Relaxed structures: R-3m Y2C(0001) on P63mc AlN(0001)A

3 cells of Y2C(0001) on 4 of AlN(0001)A, with [1-100] along [11-20]; the film is strained by −0.8% and −0.8% in the plane and +0.9% along its normal. The learned potential PET-MAD placed the film on the substrate, for up to three pairs of terminations. DFT then relaxed up to 6 Å on each side of the interface, with the rest of the substrate held and the rest of the film rigid, and the same atoms of each slab alone.

The interface (36 Al, 6 C, 36 N and 12 Y atoms), relaxed in r2SCAN+rVV10:
90
Lattice="6.2031 0 0 -3.1016 5.3721 0 0 0 46.08" pbc="T T F"
N 1.55 0.866 6.833
N -0.026 3.592 6.833
N 3.122 3.594 6.83
Al -1.552 4.475 7.28
Al 0.213 1.912 7.366
Al 2.885 1.915 7.365
Al 1.548 4.227 7.365
N -0.023 1.776 9.22
N 3.123 1.777 9.219
N -1.551 4.476 9.248
N 1.55 4.501 9.219
Al 1.55 0.866 9.794
Al 4.651 0.894 9.82
Al -0.026 3.595 9.794
Al 3.126 3.595 9.794
N 1.551 0.895 11.691
N 4.652 0.895 11.691
N 0 3.581 11.691
N 3.102 3.581 11.691
Al 0 1.791 12.28
Al 3.102 1.791 12.28
Al -1.551 4.477 12.28
Al 1.551 4.477 12.28
N 0 1.791 14.177
N 3.102 1.791 14.177
N -1.551 4.477 14.177
N 1.551 4.477 14.177
Al 1.551 0.895 14.766
Al 4.652 0.895 14.766
Al 0 3.581 14.766
Al 3.102 3.581 14.766
N 1.551 0.895 16.663
N 4.652 0.895 16.663
N 0 3.581 16.663
N 3.102 3.581 16.663
Al 0 1.791 17.252
Al 3.102 1.791 17.252
Al -1.551 4.477 17.252
Al 1.551 4.477 17.252
N 0 1.791 19.149
N 3.102 1.791 19.149
N -1.551 4.477 19.149
N 1.551 4.477 19.149
Al 1.551 0.895 19.737
Al 4.652 0.895 19.737
Al 0 3.581 19.737
Al 3.102 3.581 19.737
N 1.551 0.895 21.635
N 4.652 0.895 21.635
N 0 3.581 21.635
N 3.102 3.581 21.635
Al 0 1.791 22.223
Al 3.102 1.791 22.223
Al -1.551 4.477 22.223
Al 1.551 4.477 22.223
N 0 1.79 24.115
N 3.096 1.786 24.129
N -1.543 4.474 24.129
N 1.549 4.485 24.128
Al 1.537 0.895 24.714
Al 4.658 0.907 24.716
Al 0.008 3.57 24.716
Al 3.101 3.582 24.685
N 1.524 0.886 26.622
N 4.656 0.922 26.624
N 0.022 3.562 26.623
N 3.1 3.584 26.582
Al 3.072 1.784 27.176
Al -1.527 4.456 27.174
Al 1.556 4.507 27.194
Al -0.001 1.79 27.349
N -0.003 1.781 29.198
Y 0.977 0.109 30.346
Y 4.262 1.76 30.345
Y 0.95 3.465 30.346
C 5.174 0.006 31.837
C 2.043 1.778 31.835
C -1.03 3.553 31.834
Y -0.005 1.78 33.127
Y 3.097 3.57 33.051
Y -0.005 5.361 33.06
Y 2.052 1.771 36.538
Y -1.05 3.562 36.538
Y 2.052 5.353 36.538
C -0.02 1.772 37.925
C 3.082 3.563 37.925
C -0.02 5.354 37.925
Y 4.12 1.773 39.233
Y 1.018 3.564 39.233
Y -2.083 5.354 39.233

The strained slab of R-3m Y2C(0001) alone (6 C and 12 Y atoms), relaxed in r2SCAN+rVV10:
18
Lattice="6.2031 0 0 -3.1016 5.3721 0 0 0 22.4" pbc="T T F"
Y 1.035 0.02 6.881
Y 4.136 1.811 6.881
Y 1.035 3.602 6.881
C 5.17 0.021 8.115
C 2.068 1.811 8.115
C -1.033 3.602 8.115
Y 3.103 0.023 9.565
Y 0.001 1.813 9.565
Y 3.103 3.604 9.565
Y 5.142 0.029 12.891
Y 2.04 1.819 12.891
Y -1.061 3.61 12.891
C 3.07 0.03 14.278
C -0.031 1.82 14.278
C 3.07 3.611 14.278
Y 1.007 0.03 15.587
Y 4.109 1.821 15.587
Y 1.007 3.612 15.587

The interface (36 Al, 6 C, 36 N and 12 Y atoms), relaxed in r2SCAN+rVV10:
90
Lattice="6.2031 0 0 -3.1016 5.3721 0 0 0 46.08" pbc="T T F"
Al -1.546 2.681 6.823
N 4.655 1.018 7.666
N -0.107 3.517 7.667
N 3.211 3.513 7.669
N 1.551 0.893 7.905
Al 1.553 4.474 8.069
Al 0.09 1.737 8.425
Al 3.015 1.736 8.425
Al -1.551 4.574 8.424
N 1.552 4.478 10.084
N -0.014 1.797 10.288
N 3.109 1.798 10.289
N -1.55 4.465 10.286
Al 1.548 0.896 10.84
Al 4.65 0.883 10.824
Al 0.013 3.588 10.823
Al 3.09 3.588 10.824
N 1.551 0.895 12.718
N 4.652 0.895 12.718
N 0 3.581 12.718
N 3.102 3.581 12.718
Al 0 1.791 13.306
Al 3.102 1.791 13.306
Al -1.551 4.477 13.306
Al 1.551 4.477 13.306
N 0 1.791 15.204
N 3.102 1.791 15.204
N -1.551 4.477 15.204
N 1.551 4.477 15.204
Al 1.551 0.895 15.792
Al 4.652 0.895 15.792
Al 0 3.581 15.792
Al 3.102 3.581 15.792
N 1.551 0.895 17.69
N 4.652 0.895 17.69
N 0 3.581 17.69
N 3.102 3.581 17.69
Al 0 1.791 18.278
Al 3.102 1.791 18.278
Al -1.551 4.477 18.278
Al 1.551 4.477 18.278
N 0 1.791 20.176
N 3.102 1.791 20.176
N -1.551 4.477 20.176
N 1.551 4.477 20.176
Al 1.551 0.895 20.764
Al 4.652 0.895 20.764
Al 0 3.581 20.764
Al 3.102 3.581 20.764
N 1.551 0.895 22.662
N 4.652 0.895 22.662
N 0 3.581 22.662
N 3.102 3.581 22.662
Al -0.007 1.794 23.251
Al 3.108 1.794 23.251
Al -1.551 4.469 23.251
Al 1.551 4.477 23.256
N -0.01 1.797 25.147
N 3.112 1.796 25.147
N -1.551 4.465 25.146
N 1.551 4.477 25.149
Al 1.551 0.895 25.661
Al 4.653 0.882 25.767
Al 0.012 3.589 25.766
Al 3.089 3.588 25.766
N 1.55 0.895 27.537
N 4.655 0.922 27.666
N -0.023 3.571 27.665
N 3.122 3.567 27.665
Al 0.025 1.78 28.141
Al 3.078 1.776 28.141
Al -1.554 4.504 28.14
Y 1.55 4.477 29.048
Y 1.55 0.897 30.895
Y -1.552 2.688 30.877
C -0.433 1.06 32.292
C 2.683 2.532 32.293
C -0.704 4.467 32.293
Y 3.667 0.811 33.434
Y 0.565 2.773 33.435
Y 3.518 4.479 33.435
Y 5.68 0.895 36.909
Y 2.578 2.685 36.909
Y -0.523 4.476 36.909
C 3.608 0.896 38.295
C 0.507 2.686 38.295
C 3.608 4.477 38.295
Y 1.545 0.896 39.604
Y 4.647 2.687 39.604
Y 1.545 4.478 39.604
